Relaxed surfaces of Mn3Ni11O16 (C2/m)

Miller indices refer to the conventional cell with roughly a = 10.2 Å, b = 5.9 Å, c = 10.2 Å, beta = 109.5°. A slab's termination, or an adsorbate's site, needn't be the most stable one. Unless it was free, the lattice is the bulk crystal's, which may come from another functional.

A (111) slab (9 Mn, 33 Ni and 48 O atoms, net moment 9 μB), relaxed in r2SCAN+U with the first 30 atoms held:
90
Lattice="5.9191 0 0 -0.0115 11.8344 0 0 0 24.9733" pbc="T T F"
O 1.511 10.336 11.327
Ni 2.873 0.12 11.357
O 1.508 1.714 11.367
O 4.212 1.725 11.359
Mn 2.856 3.066 11.365
Ni 5.815 3.066 11.365
O 1.499 4.406 11.37
O 4.203 4.417 11.363
Ni 2.838 6.011 11.373
O 1.495 7.631 11.362
O 4.189 7.629 11.403
Mn 2.85 8.983 11.365
Ni 5.809 8.983 11.365
O 4.204 10.334 11.368
O 2.844 3.093 13.272
O 2.853 8.964 13.269
O 2.88 0.167 13.456
Ni 1.369 1.624 13.459
Ni 4.33 1.623 13.451
O 5.811 3.098 13.456
Ni 1.357 4.563 13.458
Ni 4.317 4.563 13.458
O 2.823 6.027 13.46
Ni 1.346 7.502 13.457
Ni 4.304 7.502 13.465
O 5.754 8.959 13.461
Mn 1.352 10.48 13.458
Ni 4.311 10.48 13.458
O 5.781 0.162 13.647
O 5.79 6.033 13.644
Ni 2.874 0.112 7.211
O 1.229 1.436 7.231
O 4.5 1.421 7.227
Ni 5.786 3.076 7.218
O 4.418 4.692 7.241
Ni 2.785 5.984 7.248
Mn 5.771 6.021 7.186
O 1.205 7.368 7.241
Ni 5.852 9 7.237
O 1.241 10.634 7.217
O 4.51 10.616 7.231
Mn 5.835 0.117 7.332
O 1.179 4.678 7.252
O 4.418 7.412 7.401
O 5.833 0.125 9.168
O 2.876 0.108 9.284
Ni 1.391 1.615 9.273
Ni 4.324 1.614 9.273
O 5.8 3.062 9.291
Ni 1.321 4.548 9.289
Ni 4.314 4.55 9.274
O 2.767 5.984 9.317
Ni 1.333 7.481 9.283
Mn 4.351 7.464 9.311
O 5.865 9.051 9.307
Ni 1.407 10.473 9.26
Ni 4.348 10.478 9.278
O 5.689 6.115 9.381
O 2.843 3.064 9.463
O 2.941 8.913 9.458
O 1.219 1.495 15.543
O 4.443 1.497 15.531
Ni 5.787 3.106 15.545
O 1.214 4.714 15.541
O 4.432 4.706 15.539
Ni 2.819 6.052 15.541
O 1.208 7.405 15.534
O 4.426 7.396 15.539
Ni 5.768 9.007 15.55
O 4.424 10.628 15.54
Ni 2.833 0.153 15.555
Mn 5.779 0.151 15.575
Mn 5.781 6.055 15.561
O 1.192 10.63 15.583
O 5.795 0.133 17.504
O 5.769 6.079 17.485
O 2.789 0.119 17.612
Ni 1.39 1.701 17.567
O 5.803 3.147 17.605
Ni 1.38 4.565 17.587
Ni 4.231 4.56 17.567
O 2.818 6.086 17.583
Ni 1.389 7.612 17.561
Ni 4.235 7.604 17.568
O 5.758 9.015 17.589
Ni 1.373 10.441 17.596
Ni 4.219 10.421 17.564
Mn 4.231 1.703 17.7
O 2.775 3.167 17.907
O 2.809 9.016 17.866

A (10-1) slab (9 Mn, 33 Ni and 48 O atoms, net moment 9 μB), relaxed in r2SCAN+U with the first 30 atoms held:
90
Lattice="5.9556 0 0 0 11.7725 0 0 0 24.9404" pbc="T T F"
Mn 0 2.945 11.343
Mn 2.978 2.945 11.343
O 1.65 4.311 11.332
O 4.305 4.311 11.332
Ni 2.978 5.898 11.323
O 1.618 7.494 11.333
O 4.338 7.494 11.333
Ni 0 8.831 11.343
Mn 2.978 8.831 11.343
O 1.65 1.579 11.355
O 4.305 1.579 11.355
O 1.618 10.168 11.353
O 4.338 10.168 11.353
Ni 2.978 11.765 11.364
O 2.978 2.95 13.257
O 2.978 8.829 13.251
Ni 1.489 4.418 13.435
Ni 4.467 4.418 13.435
O 2.978 5.893 13.378
Ni 1.483 7.365 13.415
Ni 4.473 7.365 13.415
O 0 8.835 13.415
Ni 1.489 10.304 13.435
Ni 4.467 10.304 13.435
O 2.978 0.001 13.454
Ni 1.495 1.47 13.454
Ni 4.46 1.47 13.454
O 0 2.943 13.491
O 0 0.006 13.618
O 0 5.885 13.613
Mn 0 11.764 7.149
Mn 2.978 11.761 7.134
O 1.438 1.28 7.154
O 4.518 1.28 7.154
Ni 0 2.974 7.156
O 1.33 4.569 7.171
O 4.625 4.569 7.171
Ni 2.978 5.887 7.18
O 1.325 7.203 7.196
O 4.631 7.203 7.196
Ni 0 8.788 7.202
O 1.433 10.473 7.18
O 4.523 10.473 7.18
Mn 0 5.884 7.302
O 0 5.883 9.132
O 0 2.944 9.171
Ni 1.51 4.397 9.233
Ni 4.445 4.397 9.233
O 2.978 5.891 9.225
O 0 8.832 9.237
O 0 0.008 9.253
Ni 1.475 1.433 9.258
Ni 4.481 1.433 9.258
Ni 1.506 7.382 9.254
Ni 4.45 7.382 9.254
Ni 1.469 10.333 9.271
Ni 4.487 10.333 9.271
O 2.978 11.77 9.293
O 2.978 2.937 9.436
O 2.978 8.839 9.44
Mn 0 0.004 15.54
O 1.36 1.337 15.527
O 4.596 1.337 15.527
Ni 0 2.937 15.546
O 1.326 4.527 15.529
O 4.63 4.527 15.529
Mn 0 5.891 15.541
Mn 2.978 5.894 15.534
O 1.324 7.259 15.505
O 4.632 7.259 15.505
Ni 0 8.844 15.513
O 1.356 10.436 15.508
O 4.6 10.436 15.508
Ni 2.978 11.77 15.525
O 0 0.004 17.464
Ni 1.547 1.537 17.55
Ni 4.409 1.537 17.55
O 0 5.898 17.465
Ni 1.547 10.254 17.537
Ni 4.409 10.254 17.537
O 2.978 0.007 17.565
O 0 2.947 17.599
Ni 1.542 4.361 17.571
Ni 4.414 4.361 17.571
Ni 1.538 7.433 17.554
Ni 4.417 7.433 17.554
O 0 8.841 17.572
O 2.978 5.893 17.658
O 2.978 2.952 17.834
O 2.978 8.836 17.819

A (20-3) slab (12 Mn, 44 Ni and 64 O atoms, net moment 10 μB), relaxed in r2SCAN+U with the first 41 atoms held:
120
Lattice="5.9556 0 0 -2.9778 15.3004 0 0 0 27.1532" pbc="T T F"
O 0 0.528 11.413
O -1.618 8.35 11.539
O 1.618 8.35 11.539
O 2.978 0.585 11.641
Ni 2.978 6.811 11.966
Ni -1.495 14.458 12.008
Ni 1.495 14.458 12.008
O 1.65 5.287 12.408
O 4.305 5.287 12.408
O 2.978 13.045 12.409
O 0 13.095 12.565
Mn 0 3.976 12.792
Mn 2.978 3.976 12.792
Ni -1.489 11.627 12.792
Ni 1.489 11.627 12.792
O 2.978 10.158 13.019
O 1.65 2.666 13.177
O 4.305 2.666 13.177
O 0 10.208 13.176
Ni 2.978 1.142 13.619
Ni -1.483 8.795 13.577
Ni 1.483 8.795 13.577
O 2.978 7.368 13.944
O -1.36 14.903 14.046
O 1.36 14.903 14.046
O 0 7.425 14.171
Ni 1.489 5.965 14.402
Ni 4.467 5.965 14.402
Mn 0 13.615 14.402
Ni 2.978 13.615 14.402
O 2.978 4.504 14.632
O -1.36 12.326 14.757
O 1.36 12.326 14.757
O 0 4.561 14.859
Ni 1.495 3.134 15.227
Ni 4.46 3.134 15.227
Ni 0 10.787 15.184
O 2.978 1.721 15.627
O -1.327 9.263 15.626
O 1.327 9.263 15.626
O 0 1.771 15.784
Ni 1.516 0.41 7.329
Ni -0.01 8.182 7.381
O -0.084 14.489 7.542
O 1.375 6.911 7.616
O 4.554 6.916 7.614
O 3 14.601 7.759
Mn -0.017 5.58 7.963
Ni 2.957 5.584 8.009
Ni 1.436 13.259 8.029
O 0.012 11.753 8.145
Ni -1.455 13.16 8.124
O 1.346 4.335 8.334
O 4.555 4.352 8.354
O 2.952 11.876 8.448
Ni -0.068 2.865 8.771
Ni -1.471 10.57 8.838
Ni 1.456 10.58 8.841
O 1.295 1.307 9.063
O -0.009 9.107 9.085
O 4.648 1.336 9.258
O 2.975 9.149 9.324
Mn 3.026 0.055 9.514
Ni 1.48 7.602 9.594
Ni 4.46 7.602 9.592
Mn 2.943 15.294 9.561
O -0.008 6.24 9.977
O 2.969 6.234 9.968
O -1.643 14.004 9.997
O 1.637 13.982 9.972
Ni 1.465 4.828 10.357
Ni 4.48 4.833 10.368
Ni 2.974 12.478 10.421
O 0.021 3.375 10.739
O -1.607 10.918 10.837
O 1.603 10.916 10.843
O 2.971 3.445 10.961
Ni 1.497 1.986 11.185
Ni 4.471 1.986 11.198
Ni -0.002 9.625 11.194
Mn 2.976 9.633 11.176
Ni 1.493 0.299 16.019
Ni 4.469 0.3 16.011
Mn -0.001 7.973 16.015
Mn 2.976 8 15.959
O -0.008 14.144 16.224
O 1.372 6.683 16.336
O 4.58 6.686 16.331
O 2.989 14.206 16.399
Ni -0.001 5.113 16.813
Ni -1.525 12.749 16.808
Ni 1.506 12.743 16.799
O -0.011 11.354 17.127
O 1.363 3.577 17.207
O 4.59 3.598 17.242
O 2.966 11.344 17.208
Mn -0.041 2.3 17.64
Ni 3.022 2.285 17.642
Ni -1.505 10.011 17.666
Ni 1.484 10.011 17.669
O 2.974 8.446 17.77
O 4.616 0.992 17.926
O 0 8.433 17.855
O 1.307 0.99 18.093
Ni 1.525 7.066 18.368
Ni 4.436 7.057 18.365
Ni 2.898 14.734 18.381
O -0.012 5.74 18.748
O -1.619 13.266 18.829
O 1.561 13.254 18.814
O 3 5.857 19.009
Ni 1.552 4.446 19.055
Ni 4.427 4.353 19.158
Mn 2.956 11.954 19.248
Mn -0.026 12.067 19.223
O 0.051 3.003 19.431
O 2.934 3.076 19.526
O -1.456 10.835 19.514
O 1.413 10.835 19.516
Ni 1.55 1.876 19.82
